Relaxed structures from a DFT study of a Si dangling bond (backed by two N and one O) near the interface of Si4O5N2 on Si(001)

They can include metastable forms and reference structures, such as a clean host or a free molecule. Learned potentials proposed many of the starting structures, and made any amorphous part.

A reaction's end (H8N23O54Si154, net moment 1 μB), relaxed in HSE06:
239
Lattice="11.5491 0 0 0 11.5491 0 -0.5436 -0.5228 28.8671" pbc="T T T"
O 10.897 7.267 0.168
O 0.38 11.358 0.335
O 3.29 11.328 0.358
Si 10.288 11.42 0.53
Si 9.292 3.833 0.588
O 5.157 6.035 0.631
Si 2.186 3.577 0.688
Si 4.569 7.54 0.693
Si 4.929 11.251 0.652
Si 5.178 3.301 0.857
Si 9.458 7.444 1.005
Si 2.267 7.585 1.048
Si 1.832 11.357 1.146
Si 9.555 1.789 1.841
O 5.538 8.077 1.884
Si 9.547 9.575 1.976
Si 5.466 5.246 2.073
Si 1.787 5.531 2.062
Si 5.472 1.463 2.151
Si 9.372 5.516 2.239
Si 1.832 1.834 2.254
Si 5.521 9.669 2.317
Si 1.808 9.427 2.4
Si 7.574 1.722 3.279
Si 11.347 1.863 3.432
Si 7.39 5.604 3.44
Si 11.391 5.563 3.448
Si 7.612 9.653 3.404
Si 3.643 5.567 3.534
Si 11.329 9.455 3.532
Si 3.691 1.728 3.651
Si 3.676 9.573 3.763
Si 7.495 7.613 4.718
Si 7.578 -0.065 4.831
Si 7.491 3.647 4.75
Si 11.347 7.501 4.829
Si 11.356 11.45 4.795
Si 3.695 3.688 4.934
Si 11.37 3.706 4.877
Si 3.691 7.52 4.893
Si 3.634 11.454 5.072
Si 9.4 7.535 6.15
Si 9.472 -0.104 6.204
Si 1.74 3.685 6.248
Si 5.64 3.672 6.23
Si 9.407 3.7 6.176
Si 1.728 7.536 6.199
Si 5.637 7.559 6.196
Si 5.654 11.427 6.232
Si 1.658 -0.111 6.266
Si 9.414 5.631 7.548
Si 1.704 9.478 7.543
Si 9.441 9.481 7.518
Si 1.718 1.783 7.621
Si 5.624 1.766 7.603
Si 9.451 1.794 7.581
Si 1.74 5.631 7.585
Si 5.645 5.629 7.559
Si 5.615 9.484 7.561
Si 3.676 1.754 8.925
Si 3.695 5.636 8.918
Si 11.35 5.635 8.928
Si 3.645 9.499 8.873
Si 7.537 9.492 8.916
Si 11.354 9.488 8.909
Si 7.534 1.759 8.951
Si 11.361 1.782 8.966
Si 7.529 5.633 8.952
Si -0.175 -0.16 10.314
Si 3.658 -0.167 10.285
Si 7.525 -0.159 10.325
Si -0.176 3.702 10.293
Si 3.684 3.68 10.258
Si 7.52 3.686 10.275
Si -0.175 7.589 10.272
Si 3.657 7.6 10.253
Si 7.531 7.583 10.282
Si 1.771 3.664 11.63
Si 5.597 3.688 11.624
Si 9.436 3.651 11.611
Si 9.464 7.607 11.626
Si 5.58 7.664 11.604
Si 1.763 -0.169 11.687
Si 5.564 -0.16 11.661
Si 9.458 -0.154 11.683
Si 1.746 7.562 11.652
Si 9.487 5.616 12.839
Si 5.535 5.698 12.837
Si 1.746 1.762 13.05
Si 5.565 1.763 13.008
Si 9.446 1.77 13.043
Si 1.76 5.59 12.957
Si 1.802 9.463 13.077
Si 5.616 9.522 13.106
Si 9.448 9.492 13.07
Si 7.515 5.786 14.023
Si -0.204 5.436 14.245
Si 3.698 5.671 14.303
Si -0.184 1.719 14.428
Si 7.486 1.734 14.364
Si 3.674 1.819 14.421
Si -0.155 9.415 14.393
Si 3.714 9.453 14.518
Si 7.556 9.627 14.508
Si 7.341 3.87 15.263
Si -0.118 7.357 15.525
Si 7.536 7.546 15.578
Si 3.625 3.807 15.74
Si -0.206 -0.23 15.785
Si 3.728 -0.097 15.789
Si -0.244 3.616 15.833
Si 3.742 7.465 15.865
Si 7.622 -0.003 16.033
Si 9.081 3.864 16.721
Si 5.641 4.443 16.784
Si 9.491 7.072 16.765
Si 5.79 6.793 16.937
Si 1.695 6.863 16.922
Si 1.731 0.181 16.974
H 1.718 1.68 16.997
Si 1.73 4.354 17.08
Si 5.576 -0.023 17.271
N 9.295 5.422 17.409
Si 9.668 -0.039 17.468
O 8.306 2.745 17.716
O 5.394 10.096 18.127
O 1.378 7.831 18.218
O 6.062 3.942 18.327
N 5.656 1.349 18.402
N 9.769 7.628 18.398
O 9.472 10.219 18.427
O 10.21 1.102 18.544
O 6.29 6.974 18.494
Si 6.922 2.585 18.57
O 2.036 3.686 18.561
Si 9.7 6.007 18.943
Si 1.831 -0.059 19.297
Si 9.395 8.934 19.404
N 3.575 -0.11 19.475
O 11.128 5.448 19.465
O 3.427 8.668 19.516
Si 4.449 9.931 19.453
Si 1.819 8.366 19.67
Si 4.549 1.312 19.77
N 1.032 1.471 19.895
Si 7.144 7.064 19.872
Si 10.866 1.303 20.034
Si 1.919 3.006 20.041
N 7.81 8.662 20.001
O 7.472 2.283 20.05
N 8.487 5.933 20.121
N 1.212 9.986 20.053
N 3.438 2.413 20.623
O 1.37 7.097 20.667
O 10.393 9.022 20.729
O 5.417 9.728 20.733
O 7.589 -0.32 20.805
Si 0.446 5.702 20.816
O 10.632 -0.021 20.916
O 10.178 2.479 20.922
H 6.141 6.847 20.919
O 1.322 4.29 20.953
Si 7.013 9.739 21.044
Si 7.089 1.179 21.191
Si -0.083 10.178 21.19
N 5.418 1.19 21.292
H 3.063 11.015 21.343
Si 9.008 5.657 21.73
N 10.747 5.884 22.032
Si 3.918 1.478 22.092
N 3.033 0.02 22.174
O 8.63 4.159 22.194
Si 9.256 2.678 22.265
O 8.005 1.655 22.429
O 8.067 6.69 22.556
O 7.264 9.255 22.581
O 0.492 10.299 22.71
H 1.268 2.36 22.848
H 3.289 10.967 22.937
Si 7.19 7.81 23.313
O 5.6 7.436 23.381
O 10.119 2.485 23.607
O 3.911 1.955 23.652
Si 10.939 6.165 23.728
H 1.225 4.721 23.755
O 10.767 7.742 24.1
Si 0.954 10.884 24.192
N 0.834 5.46 24.324
H 7.046 4.383 24.351
O 9.612 5.539 24.445
O 3.203 8.111 24.37
O 2.412 -0.057 24.633
O -0.045 0.532 24.576
Si 4.682 7.522 24.713
N 7.797 7.756 24.917
Si 3.543 1.05 24.993
Si 10.44 1.669 24.958
N 7.086 4.963 25.175
N 0.841 9.477 25.16
Si 8.359 6.097 25.313
O 4.586 6.038 25.393
Si 10.874 8.747 25.373
O 4.881 0.272 25.469
O 9.753 9.902 25.48
O 9.173 0.923 25.636
Si 2.164 8.506 25.579
N 5.352 8.627 25.847
O 11.005 2.746 26.009
Si 1.322 5.55 25.978
Si 7.035 8.839 26.044
N 7.244 10.561 26.053
O 3.037 2.01 26.177
Si 5.723 5.161 26.184
O 1.776 7.076 26.23
Si 8.874 11.017 26.279
O 2.466 4.502 26.428
Si 5.905 -0.078 26.691
O 10.865 7.904 26.745
O 2.933 9.355 26.704
N 5.091 3.7 26.831
N 8.852 6.162 26.936
N -0.025 5.24 27.011
Si 3.398 3.335 27.059
Si 4.434 9.099 27.207
O 6.45 1.305 27.336
Si -0.411 3.602 27.366
O 6.285 6.049 27.43
Si 10.438 6.498 27.432
O 7.449 8.387 27.553
Si 7.621 6.805 27.947
N 5.079 10.536 27.914
O 9.204 11.019 27.87
Si 6.058 2.764 27.959
O 0.708 2.852 28.242
O 9.864 3.574 28.323
O 4.375 7.897 28.267
O 7.413 3.435 28.521
H 1.201 7.285 28.559
N 3.178 3.026 28.767
